Relaxed structures from a DFT study of interstitial H in amorphous InGaZnO4 of low density (5.53 g/cm³)

They can include metastable forms and reference structures, such as a clean host or a free molecule. Learned potentials proposed many of the starting structures, and made any amorphous part.

A periodic cell (24 Ga, 1 H, 24 In, 96 O and 24 Zn atoms, charge +1), relaxed in r2SCAN:
169
Lattice="13.2654 0 0 0 13.2654 0 0 0 13.2654" pbc="T T T"
O 1.606 11.349 0.039
In 7.692 1.782 0.069
O 2.922 5.718 0.077
O 11.416 3.002 0.2
Ga 2.881 1.763 0.34
Zn 10.43 9.5 0.651
Zn 13.168 2.229 0.764
O 6.729 8.696 0.846
O 5.579 4.244 0.882
O 3.615 8.7 1.044
O 8.768 10.74 1.017
O 6.356 0.472 1.097
O 8.04 5.732 1.261
Zn 10.035 5.966 1.254
O 4.237 12.024 1.32
In 10.093 12.408 1.297
O 1.989 0.511 1.427
In 5.132 10.035 1.432
Zn 3.789 4.76 1.566
Ga 2.422 11.993 1.642
O 3.239 2.93 1.698
O 9.453 7.836 1.75
O 12.197 12.518 1.724
Ga 7.135 4.277 1.849
Ga 7.602 7.428 1.812
O 8.212 2.783 1.853
Zn 10.278 3.056 1.862
O 11.249 9.83 2.364
O 10.277 1.249 2.554
O 10.764 4.768 2.593
Ga 5.468 13.058 2.553
O 0.178 2.208 2.7
Zn 3.396 7.839 2.712
Zn 8.085 10.725 2.856
O 1.44 11.096 2.853
O 4.027 6.024 2.985
Zn 12.701 10.914 3.004
O 6.177 11.206 3.013
In 2.357 1.746 3.142
Ga 10.204 8.627 3.249
In 12.127 0.716 3.346
O 9.197 12.265 3.311
O 6.646 7.361 3.401
O 3.9 9.883 3.539
O 3.947 0.386 3.602
O 6.696 4.503 3.67
In 8.501 0.983 3.76
O 6.484 0.554 4.037
Ga 5.556 5.978 3.978
O 11.251 7.392 4.12
O 2.126 8.005 4.127
O 8.75 9.371 4.081
Ga 11.014 5.551 4.2
Ga 1.986 9.892 4.203
Zn 13.261 3.222 4.539
O 12.183 12.3 4.516
O 0.038 9.765 4.611
Ga 5.237 10.609 4.561
O 1.898 2.899 4.72
O 9.019 2.707 4.912
Ga 8.034 4.259 4.94
Zn 7.403 8.306 4.923
Zn 10.224 11.834 4.936
O 9.312 5.633 4.989
O 11.951 1.904 5.147
Ga 4.975 0.471 5.167
O 12.449 4.874 5.185
O 4.877 6.176 5.666
In 2.934 6.926 5.653
In 12.064 8.492 5.697
O 5.919 9.367 5.695
O 2.059 10.884 5.816
O 4.891 11.977 5.804
O 9.422 0.188 5.855
Ga 10.367 1.841 5.978
O 10.881 10.382 5.983
In 13.199 11.358 6.067
O 4.522 1.867 6.236
In 2.967 3.349 6.408
O 7.184 4.402 6.532
O 2.022 5.227 6.452
Ga 0.191 5.509 6.616
O 0.265 7.31 6.554
O 7.604 7.328 6.629
Ga 9.224 6.484 6.678
O 10.541 7.728 7.07
In 3.624 10.829 7.149
O 3.028 8.408 7.152
Zn 5.914 5.648 7.292
O 1.468 2.414 7.525
Zn 8.552 0.378 7.611
Zn 1.142 8.701 7.572
O 12.936 9.884 7.628
O 7.156 1.774 7.69
O 9.797 5.072 7.69
In 6.376 8.785 7.656
In 9.994 9.632 7.672
O 10.003 2.078 7.783
Ga 5.461 2.426 7.778
O 4.52 4.077 7.82
O 12.936 12.535 7.868
In 8.4 3.492 8.001
O 8.024 9.987 7.99
O 12.998 4.886 8.322
O 2.685 12.25 8.337
In 1.183 0.559 8.405
O 5.54 7.076 8.671
O 4.763 9.873 8.658
Ga 0.697 3.426 8.922
Ga 12.539 11.087 8.998
In 3.554 7.822 9.132
O 4.811 1.513 9.222
In 11.024 5.462 9.272
O 10.774 10.647 9.318
O 7.967 12.831 9.254
O 7.221 4.254 9.434
Zn 11.054 2.101 9.47
Zn 3.771 4.625 9.509
O 1.499 8.587 9.482
O 13.033 1.931 9.556
Zn 7.91 10.864 9.634
Zn 6.303 0.47 9.729
O 2.187 3.414 10.007
O 2.641 6.15 10.093
Ga 3.196 12.409 10.091
O 11.759 7.201 10.234
O 2.098 0.578 10.367
O 10.88 3.783 10.462
O 9.248 6.19 10.502
O 4.992 12.325 10.535
O 10.282 0.793 10.641
In 0.553 6.907 10.567
Zn 6.206 7.416 10.599
Zn 3.684 2.061 10.65
O 6.942 9.257 10.664
O 0.024 11.036 10.696
In 5.019 10.205 10.84
Ga 7.99 4.92 10.921
Ga 1.353 9.785 10.91
O 4.344 8.221 11.106
O 2.884 10.823 11.069
Ga 8.764 13.182 11.131
Zn 10.502 10.501 11.199
Zn 0.67 1.556 11.274
O 8.679 11.333 11.349
O 4.304 3.933 11.355
O 0.214 5.076 11.451
O 7.068 0.634 11.616
Ga 10.383 7.182 11.575
O 6.572 5.95 11.674
In 2.154 4.487 11.883
Zn 11.736 4.451 12.149
O 1.216 8.337 12.062
O 9.781 8.826 12.141
O 7.505 3.575 12.223
Zn 10.908 1.494 12.325
Ga 5.783 4.407 12.336
O 4.012 1.124 12.369
H 2.21 11.324 12.522
O 12.764 0.784 12.578
In 7.761 9.84 12.629
In 3.096 7.63 12.674
In 5.419 12.885 12.673
O 1.458 2.655 12.763
O 5.804 10.819 12.758
O 10.963 6.078 12.89
O 11.175 11.111 12.877
In 12.947 12.061 12.982
O 9.349 0.479 13.094

A periodic cell (24 Ga, 1 H, 24 In, 96 O and 24 Zn atoms, charge +1), relaxed in HSE06:
169
Lattice="13.2654 0 0 0 13.2654 0 0 0 13.2654" pbc="T T T"
O 1.588 11.369 0.041
In 7.682 1.783 0.071
O 2.93 5.727 0.054
O 11.423 3 0.216
Ga 2.877 1.758 0.34
Zn 10.441 9.509 0.643
Zn 13.17 2.233 0.767
O 5.578 4.261 0.87
O 6.747 8.737 0.86
O 3.639 8.69 1.039
O 8.781 10.756 1.01
O 6.333 0.488 1.092
O 8.029 5.766 1.239
Zn 10.031 5.981 1.257
O 4.235 12.015 1.329
In 10.077 12.419 1.31
O 2.005 0.508 1.44
In 5.131 10.043 1.428
Zn 3.787 4.765 1.553
Ga 2.423 11.989 1.644
O 3.228 2.932 1.691
O 12.164 12.527 1.736
O 8.219 2.825 1.798
Ga 7.139 4.304 1.821
Ga 7.608 7.452 1.812
O 9.457 7.847 1.753
Zn 10.263 3.058 1.87
O 11.273 9.814 2.357
O 10.254 1.255 2.6
O 10.752 4.78 2.598
Ga 5.476 13.061 2.554
O 0.176 2.175 2.706
Zn 3.398 7.833 2.709
O 1.448 11.084 2.85
Zn 8.088 10.724 2.851
O 4.039 6.023 2.976
Zn 12.708 10.904 3.016
O 6.176 11.213 3.009
In 2.369 1.749 3.136
Ga 10.219 8.63 3.244
O 9.209 12.254 3.323
In 12.107 0.713 3.361
O 6.652 7.364 3.395
O 3.908 9.884 3.535
O 3.966 0.407 3.596
O 6.719 4.522 3.651
In 8.516 0.943 3.834
O 6.496 0.55 4.041
Ga 5.565 5.981 3.965
O 11.256 7.403 4.133
O 2.148 8.003 4.141
O 8.758 9.366 4.063
Ga 11.03 5.563 4.196
Ga 1.999 9.885 4.205
Zn -0.001 3.207 4.528
O 12.206 12.298 4.526
O 0.051 9.76 4.627
Ga 5.236 10.616 4.554
O 1.902 2.865 4.722
O 9.008 2.704 4.929
Ga 8.047 4.271 4.926
Zn 7.406 8.316 4.918
O 9.34 5.624 5.005
Zn 10.248 11.832 4.951
Ga 4.982 0.479 5.162
O 11.946 1.899 5.155
O 12.461 4.867 5.165
O 4.877 6.182 5.646
In 2.939 6.913 5.657
In 12.063 8.499 5.711
O 5.929 9.389 5.691
O 2.086 10.88 5.814
O 4.887 11.984 5.793
O 9.427 0.196 5.859
Ga 10.368 1.854 5.988
O 10.873 10.367 5.991
In 13.236 11.351 6.061
O 4.516 1.861 6.238
In 2.959 3.332 6.403
O 2.019 5.21 6.416
O 7.208 4.449 6.518
Ga 0.191 5.493 6.604
O 0.235 7.29 6.561
O 7.619 7.354 6.627
Ga 9.225 6.488 6.682
O 10.53 7.742 7.066
O 3.019 8.364 7.165
In 3.635 10.859 7.152
Zn 5.897 5.653 7.275
O 1.487 2.388 7.531
Zn 8.535 0.41 7.62
O 7.152 1.806 7.635
Zn 1.133 8.655 7.586
In 6.365 8.793 7.641
O 12.96 9.881 7.602
O 9.791 5.091 7.717
In 9.968 9.628 7.661
O 9.994 2.095 7.784
Ga 5.454 2.421 7.779
O 4.508 4.068 7.812
O 12.961 12.516 7.854
In 8.393 3.511 7.975
O 8.011 9.974 8.008
O 12.993 4.848 8.296
O 2.696 12.26 8.339
In 1.184 0.545 8.405
O 4.755 9.883 8.644
O 5.539 7.098 8.662
Ga 0.691 3.401 8.905
Ga 12.537 11.065 8.971
In 3.548 7.815 9.133
O 4.825 1.52 9.231
In 11.033 5.443 9.283
O 10.777 10.623 9.295
O 7.953 12.843 9.259
O 7.234 4.222 9.43
O 13.036 1.905 9.539
Zn 11.053 2.096 9.475
Zn 3.746 4.615 9.505
O 1.492 8.57 9.495
Zn 7.896 10.875 9.636
Zn 6.289 0.459 9.76
O 2.162 3.414 10.012
O 2.636 6.151 10.075
Ga 3.186 12.401 10.097
O 11.766 7.169 10.242
O 2.097 0.573 10.358
O 10.951 3.779 10.47
O 9.258 6.151 10.527
O 4.977 12.314 10.545
In 0.556 6.914 10.598
Zn 6.193 7.43 10.596
O 10.255 0.817 10.657
Zn 3.675 2.054 10.651
O 6.923 9.277 10.688
O 0.016 11.016 10.663
In 5.005 10.204 10.844
Ga 7.968 4.91 10.916
Ga 1.345 9.784 10.902
O 4.323 8.23 11.101
O 2.869 10.825 11.076
Ga 8.759 13.181 11.139
Zn 10.512 10.49 11.188
Zn 0.668 1.546 11.269
O 8.691 11.335 11.342
O 4.284 3.921 11.356
O 0.237 5.112 11.506
O 7.066 0.616 11.637
O 6.545 5.937 11.641
Ga 10.381 7.174 11.577
In 2.154 4.481 11.886
O 1.224 8.347 12.068
O 9.78 8.822 12.131
O 7.474 3.562 12.208
Zn 11.75 4.466 12.175
Zn 10.906 1.491 12.343
Ga 5.766 4.402 12.326
O 3.999 1.105 12.372
H 2.181 11.326 12.521
O 12.765 0.776 12.579
In 7.763 9.865 12.63
In 3.091 7.639 12.677
In 5.41 12.884 12.682
O 1.462 2.648 12.759
O 5.796 10.829 12.757
O 10.972 6.095 12.9
O 11.187 11.108 12.867
In 12.931 12.071 13.02
O 9.343 0.485 13.115

A periodic cell (24 Ga, 1 H, 24 In, 96 O and 24 Zn atoms, charge -1), relaxed in r2SCAN:
169
Lattice="13.2654 0 0 0 13.2654 0 0 0 13.2654" pbc="T T T"
In 7.632 1.806 0.017
O 2.938 5.627 0.059
Ga 2.755 1.675 0.248
O 11.36 3.024 0.208
Zn 13.108 2.224 0.711
O 6.754 8.602 0.692
Zn 10.445 9.495 0.653
O 5.567 4.272 0.813
O 8.774 10.685 1.038
O 4.056 11.768 0.978
O 6.192 0.707 1.106
O 3.726 8.608 1.082
O 8.04 5.743 1.194
Zn 10.025 5.947 1.248
O 1.898 0.361 1.291
Ga 2.294 11.757 1.332
In 10.018 12.393 1.298
In 5.199 10.031 1.363
O 3.123 2.841 1.614
Zn 3.772 4.665 1.566
O 12.106 12.536 1.743
O 8.201 2.841 1.762
Ga 7.11 4.312 1.806
Ga 7.604 7.433 1.771
O 9.468 7.815 1.778
Zn 10.209 3.042 1.867
O 11.296 9.78 2.347
O 10.197 1.243 2.608
O 0.115 2.157 2.65
O 10.762 4.749 2.587
Ga 5.486 1.364 2.658
Zn 3.422 7.83 2.774
O 1.419 11.022 2.757
H 5.432 2.879 2.874
O 4.068 5.977 2.946
Zn 8.129 10.613 2.893
In 2.227 1.621 3.045
O 6.261 10.763 3.015
Zn 12.721 10.896 2.973
Ga 10.272 8.58 3.26
In 12.06 0.686 3.354
O 6.663 7.411 3.375
O 9.208 12.191 3.353
O 3.975 0.569 3.534
O 6.801 4.623 3.64
O 3.812 9.791 3.606
In 8.538 0.875 3.916
Ga 5.576 6.021 3.966
O 6.51 0.685 4.138
O 11.353 7.36 4.112
O 2.074 7.931 4.141
Ga 11.058 5.537 4.182
O 8.883 9.326 4.179
Ga 1.965 9.865 4.174
Zn 0.001 3.177 4.514
Ga 5.239 10.491 4.501
O 12.205 12.273 4.519
O 1.883 2.831 4.639
O 0.034 9.735 4.598
O 9.055 2.712 4.942
Ga 8.09 4.28 4.912
Zn 7.426 8.323 4.927
Zn 10.261 11.758 4.939
O 9.378 5.64 4.995
Ga 4.928 0.338 5.128
O 11.965 1.872 5.162
O 12.479 4.829 5.152
O 4.881 6.199 5.653
In 2.925 6.937 5.7
In 12.122 8.454 5.726
O 5.892 9.287 5.717
O 4.874 11.875 5.735
O 2.047 10.921 5.765
O 9.454 0.168 5.881
Ga 10.389 1.844 6.009
O 10.945 10.372 6.023
In 13.21 11.304 6.078
O 4.475 1.734 6.239
In 2.974 3.264 6.323
O 2.052 5.158 6.415
O 7.229 4.473 6.49
Ga 0.224 5.437 6.586
O 0.303 7.237 6.578
O 7.657 7.344 6.648
Ga 9.251 6.468 6.688
O 10.585 7.7 7.075
In 3.595 10.74 7.118
O 2.988 8.422 7.201
Zn 5.9 5.634 7.287
O 1.471 2.336 7.455
Zn 8.528 0.391 7.633
O 7.173 1.805 7.564
O 12.957 9.789 7.618
Ga 5.45 2.35 7.729
O 4.524 4.017 7.747
O 9.833 5.055 7.701
In 6.384 8.768 7.672
In 10.005 9.598 7.669
O 10 2.072 7.8
Zn 1.091 8.536 7.769
O 8.039 10.009 7.935
O 12.975 12.426 7.901
In 8.391 3.505 7.953
O 12.979 4.78 8.253
O 2.767 12.265 8.276
In 1.215 0.483 8.353
O 4.797 9.87 8.65
O 5.5 7.063 8.66
Ga 0.702 3.345 8.847
Ga 12.617 10.948 9.033
O 4.843 1.504 9.214
In 3.521 7.893 9.226
In 11.085 5.439 9.273
O 10.813 10.584 9.305
O 7.918 12.834 9.255
O 7.208 4.306 9.359
Zn 3.776 4.628 9.429
O 13.023 1.865 9.486
Zn 11.056 2.088 9.475
O 1.493 8.586 9.632
Zn 7.92 10.857 9.599
Zn 6.24 0.4 9.819
O 2.182 3.387 9.932
O 2.695 6.123 10.123
Ga 3.177 12.337 10.075
O 11.77 7.191 10.24
O 2.072 0.52 10.333
O 10.961 3.768 10.474
O 9.277 6.155 10.493
O 10.177 0.853 10.647
Zn 3.66 2.031 10.601
Zn 6.211 7.417 10.565
O 6.982 9.243 10.589
O 4.958 12.331 10.585
In 0.575 7.02 10.688
O 13.222 10.969 10.76
Ga 7.971 4.926 10.87
In 5.064 10.214 10.854
O 2.962 10.695 10.876
Zn 0.62 1.486 11.216
O 4.418 8.206 11.16
Zn 10.561 10.504 11.185
Ga 8.717 13.158 11.157
O 4.302 3.91 11.273
O 8.723 11.31 11.303
O 0.228 5.142 11.471
Ga 1.384 10.013 11.495
O 6.568 5.945 11.632
Ga 10.395 7.164 11.566
O 7.018 0.554 11.668
In 2.162 4.475 11.803
O 7.47 3.555 12.118
O 9.824 8.814 12.132
Zn 11.774 4.467 12.164
O 1.294 8.306 12.236
O 3.975 1.14 12.324
Zn 10.821 1.539 12.323
Ga 5.756 4.404 12.268
O 12.669 0.81 12.535
In 7.821 9.807 12.584
O 1.378 2.639 12.673
In 3.195 7.551 12.72
O 5.959 10.839 12.713
In 5.287 12.842 12.814
O 10.981 6.085 12.9
O 11.085 11.154 12.895
In 12.861 12.105 13.015
O 9.298 0.483 13.114
O 1.333 11.092 13.123

A periodic cell (24 Ga, 1 H, 24 In, 96 O and 24 Zn atoms, charge -1), relaxed in HSE06:
169
Lattice="13.2654 0 0 0 13.2654 0 0 0 13.2654" pbc="T T T"
In 7.631 1.8 0.017
O 2.943 5.642 0.037
O 11.373 3.023 0.218
Ga 2.758 1.678 0.254
Zn 10.443 9.5 0.646
Zn 13.118 2.231 0.713
O 6.77 8.62 0.687
O 5.567 4.3 0.815
O 8.777 10.696 1.03
O 4.05 11.75 0.97
O 6.184 0.711 1.093
O 3.746 8.596 1.073
O 8.039 5.755 1.19
O 1.92 0.367 1.311
Zn 10.027 5.961 1.254
In 5.202 10.026 1.343
Ga 2.295 11.762 1.343
In 10.006 12.394 1.304
O 3.118 2.851 1.612
Zn 3.767 4.683 1.555
O 8.203 2.857 1.731
Ga 7.115 4.321 1.796
Ga 7.607 7.441 1.762
O 9.466 7.824 1.778
O 12.078 12.543 1.752
Zn 10.208 3.046 1.872
O 11.31 9.767 2.337
O 10.191 1.256 2.644
O 10.755 4.76 2.595
Ga 5.502 1.364 2.654
O 0.118 2.13 2.658
Zn 3.411 7.832 2.769
O 1.42 11.008 2.756
H 5.462 2.885 2.857
O 4.066 5.983 2.947
Zn 8.12 10.626 2.888
In 2.24 1.639 3.045
O 6.245 10.749 2.999
Zn 12.722 10.888 2.984
Ga 10.275 8.586 3.252
In 12.049 0.685 3.365
O 6.67 7.406 3.365
O 9.206 12.199 3.353
O 3.986 0.597 3.533
O 6.813 4.631 3.634
O 3.802 9.779 3.62
In 8.543 0.868 3.944
Ga 5.58 6.023 3.949
O 6.519 0.683 4.134
O 11.339 7.37 4.124
O 2.073 7.923 4.149
Ga 11.066 5.545 4.184
O 8.884 9.333 4.159
Ga 1.961 9.855 4.182
Zn 0 3.165 4.509
Ga 5.229 10.492 4.489
O 12.217 12.275 4.524
O 0.032 9.731 4.612
O 1.882 2.809 4.65
Ga 8.093 4.287 4.912
Zn 7.429 8.331 4.915
Zn 10.27 11.767 4.944
O 9.039 2.709 4.957
O 9.397 5.625 5.016
Ga 4.931 0.348 5.122
O 12.487 4.826 5.139
O 11.955 1.868 5.165
O 4.878 6.208 5.63
In 2.927 6.926 5.693
In 12.114 8.456 5.733
O 5.911 9.315 5.71
O 4.858 11.881 5.714
O 2.048 10.902 5.777
O 9.455 0.174 5.886
Ga 10.384 1.851 6.012
O 10.942 10.372 6.029
In 13.216 11.296 6.077
O 4.475 1.736 6.238
In 2.966 3.254 6.325
O 2.05 5.151 6.389
O 7.241 4.496 6.49
Ga 0.224 5.428 6.579
O 0.267 7.222 6.582
O 7.657 7.355 6.636
Ga 9.248 6.477 6.694
O 10.565 7.724 7.067
In 3.599 10.758 7.116
O 2.991 8.386 7.201
Zn 5.884 5.647 7.259
O 7.17 1.825 7.542
O 1.489 2.317 7.465
Zn 8.517 0.414 7.64
O 12.973 9.787 7.605
Ga 5.447 2.349 7.729
O 4.517 4.011 7.741
O 9.819 5.081 7.731
In 6.376 8.775 7.653
In 9.998 9.608 7.665
O 9.996 2.09 7.798
Zn 1.091 8.514 7.756
In 8.389 3.517 7.941
O 13.002 12.41 7.896
O 8.038 9.986 7.953
O 12.979 4.753 8.236
O 2.78 12.274 8.271
In 1.22 0.473 8.354
O 5.504 7.081 8.647
O 4.792 9.878 8.629
Ga 0.7 3.327 8.84
Ga 12.624 10.933 9.022
O 4.852 1.51 9.218
In 3.513 7.873 9.218
In 11.09 5.423 9.283
O 10.824 10.571 9.294
O 7.913 12.838 9.257
O 7.23 4.25 9.38
Zn 3.772 4.609 9.435
O 13.03 1.844 9.476
Zn 11.06 2.081 9.478
O 1.492 8.541 9.616
Zn 7.904 10.862 9.6
Zn 6.235 0.399 9.84
O 2.165 3.384 9.941
O 2.713 6.112 10.122
Ga 3.181 12.334 10.068
O 11.768 7.164 10.248
O 2.075 0.511 10.323
O 11.026 3.765 10.478
O 9.284 6.116 10.525
Zn 3.659 2.021 10.607
Zn 6.197 7.424 10.561
O 6.963 9.259 10.605
O 4.953 12.32 10.587
O 10.16 0.872 10.661
In 0.569 7.034 10.706
O 13.22 10.948 10.747
In 5.049 10.209 10.848
Ga 7.958 4.91 10.88
O 2.953 10.698 10.871
O 4.399 8.212 11.148
Zn 0.628 1.48 11.214
Zn 10.565 10.494 11.18
Ga 8.716 13.157 11.155
O 4.29 3.891 11.287
O 8.731 11.312 11.297
O 0.252 5.181 11.515
Ga 1.38 10.04 11.516
O 6.546 5.93 11.605
Ga 10.391 7.156 11.569
O 7.024 0.542 11.681
In 2.164 4.481 11.798
O 7.45 3.549 12.134
O 9.819 8.81 12.123
Zn 11.789 4.483 12.182
O 1.304 8.329 12.231
O 3.963 1.115 12.331
Zn 10.829 1.53 12.34
Ga 5.744 4.401 12.271
O 12.68 0.802 12.539
In 7.819 9.826 12.579
O 1.389 2.638 12.672
In 3.19 7.561 12.713
O 5.95 10.841 12.704
In 5.281 12.835 12.821
O 10.99 6.101 12.911
O 11.089 11.156 12.891
In 12.844 12.113 13.048
O 9.3 0.487 13.132
O 1.319 11.123 13.129

A periodic cell (24 Ga, 24 In, 96 O and 24 Zn atoms), relaxed in r2SCAN:
168
Lattice="13.2654 0 0 0 13.2654 0 0 0 13.2654" pbc="T T T"
In 7.668 1.805 0.004
O 3.009 5.567 0.123
O 11.388 3.017 0.196
Ga 2.869 1.585 0.316
Zn 13.126 2.215 0.719
Zn 10.45 9.511 0.664
O 5.64 4.12 0.823
O 6.755 8.624 0.757
O 8.778 10.702 1.031
O 4.085 11.856 1.026
O 6.164 0.732 1.05
O 3.739 8.597 1.094
O 8.053 5.739 1.229
O 1.892 0.352 1.321
Zn 10.051 5.974 1.258
Ga 2.307 11.735 1.333
In 10.036 12.402 1.291
In 5.179 10.057 1.407
Zn 3.905 4.599 1.564
O 12.127 12.547 1.73
O 3.687 2.452 1.829
O 8.212 2.782 1.808
Ga 7.173 4.292 1.827
Ga 7.608 7.433 1.805
O 9.468 7.821 1.788
Zn 10.254 3.054 1.855
O 11.261 9.818 2.377
Ga 5.138 1.131 2.463
O 10.221 1.257 2.567
O 10.766 4.758 2.591
O 0.132 2.166 2.658
Zn 3.426 7.793 2.767
O 1.42 11.019 2.754
O 4.059 5.919 2.938
Zn 8.122 10.643 2.878
O 6.258 10.861 3.026
Zn 12.721 10.902 2.982
In 2.151 1.539 3.112
Ga 10.244 8.601 3.279
O 9.14 12.271 3.33
In 12.049 0.691 3.351
O 6.666 7.333 3.407
O 3.847 0.42 3.62
O 6.696 4.488 3.64
O 3.838 9.836 3.575
In 8.44 0.989 3.751
O 6.335 1.029 3.949
Ga 5.55 5.968 3.983
O 11.318 7.371 4.127
O 2.117 7.949 4.146
Ga 11.023 5.544 4.197
O 8.825 9.336 4.163
Ga 1.99 9.878 4.171
Zn 13.25 3.196 4.548
Ga 5.242 10.54 4.51
O 12.197 12.283 4.519
O 1.882 2.857 4.628
O 0.054 9.745 4.607
O 9.017 2.718 4.892
Ga 8.036 4.271 4.917
Zn 7.38 8.331 4.929
Zn 10.219 11.822 4.931
O 9.322 5.64 4.978
Ga 4.945 0.405 5.138
O 11.931 1.889 5.138
O 12.447 4.843 5.176
O 4.846 6.172 5.659
In 2.903 6.951 5.735
In 12.116 8.473 5.722
O 5.845 9.302 5.724
O 9.381 0.19 5.833
O 2.079 10.932 5.762
O 4.958 11.942 5.752
Ga 10.337 1.837 5.964
O 10.921 10.398 5.986
In 13.217 11.316 6.077
O 4.472 1.791 6.235
In 2.956 3.293 6.342
O 2.024 5.168 6.425
O 7.191 4.457 6.502
Ga 0.198 5.456 6.606
O 0.299 7.255 6.579
O 7.615 7.334 6.641
Ga 9.228 6.487 6.674
O 10.56 7.721 7.059
In 3.624 10.766 7.119
O 2.971 8.42 7.236
Zn 5.886 5.65 7.292
O 1.467 2.355 7.481
Zn 8.518 0.384 7.606
O 7.165 1.805 7.556
O 12.94 9.803 7.615
Ga 5.454 2.385 7.737
O 9.815 5.074 7.685
In 6.377 8.771 7.677
In 10.007 9.633 7.651
O 10.001 2.077 7.772
O 4.507 4.036 7.781
Zn 1.072 8.55 7.797
O 8.034 10.005 7.94
O 12.987 12.434 7.906
In 8.394 3.504 7.954
O 12.984 4.802 8.283
O 2.774 12.278 8.277
In 1.214 0.496 8.382
O 4.801 9.872 8.65
O 5.492 7.06 8.674
Ga 0.7 3.36 8.878
Ga 12.614 10.961 9.041
O 4.855 1.503 9.207
In 3.512 7.879 9.246
O 7.945 12.832 9.243
In 11.066 5.455 9.26
O 10.811 10.595 9.309
O 7.222 4.281 9.384
O 13.041 1.88 9.539
Zn 11.065 2.091 9.456
Zn 3.786 4.622 9.47
Zn 7.927 10.846 9.605
O 1.485 8.567 9.661
Zn 6.264 0.398 9.781
O 2.17 3.361 9.995
Ga 3.198 12.327 10.07
O 2.705 6.106 10.188
O 11.784 7.179 10.256
O 2.1 0.516 10.35
O 10.939 3.778 10.457
O 9.274 6.186 10.48
O 10.221 0.833 10.635
Zn 3.685 2.02 10.602
Zn 6.218 7.39 10.574
O 6.989 9.221 10.608
O 4.991 12.309 10.553
In 0.575 6.995 10.725
In 5.071 10.184 10.846
O 13.242 10.962 10.764
Ga 8.005 4.929 10.871
O 2.98 10.687 10.876
Ga 8.743 13.157 11.131
O 4.424 8.179 11.173
Zn 10.549 10.505 11.19
Zn 0.718 1.536 11.261
O 4.332 3.885 11.298
O 8.708 11.309 11.312
O 0.252 5.115 11.529
Ga 1.403 9.986 11.486
O 7.043 0.56 11.65
Ga 10.398 7.175 11.568
O 6.587 5.926 11.658
In 2.193 4.47 11.842
O 7.538 3.559 12.135
Zn 11.763 4.464 12.149
O 9.828 8.82 12.149
O 4.003 1.097 12.305
Zn 10.866 1.526 12.304
Ga 5.807 4.363 12.267
O 1.327 8.283 12.259
O 12.741 0.835 12.533
In 7.814 9.794 12.602
In 3.221 7.512 12.742
O 5.932 10.804 12.726
In 5.337 12.811 12.736
O 1.53 2.658 12.861
O 10.97 6.077 12.892
O 11.1 11.165 12.891
In 12.884 12.108 12.99
O 9.322 0.49 13.097
O 1.361 11.093 13.114
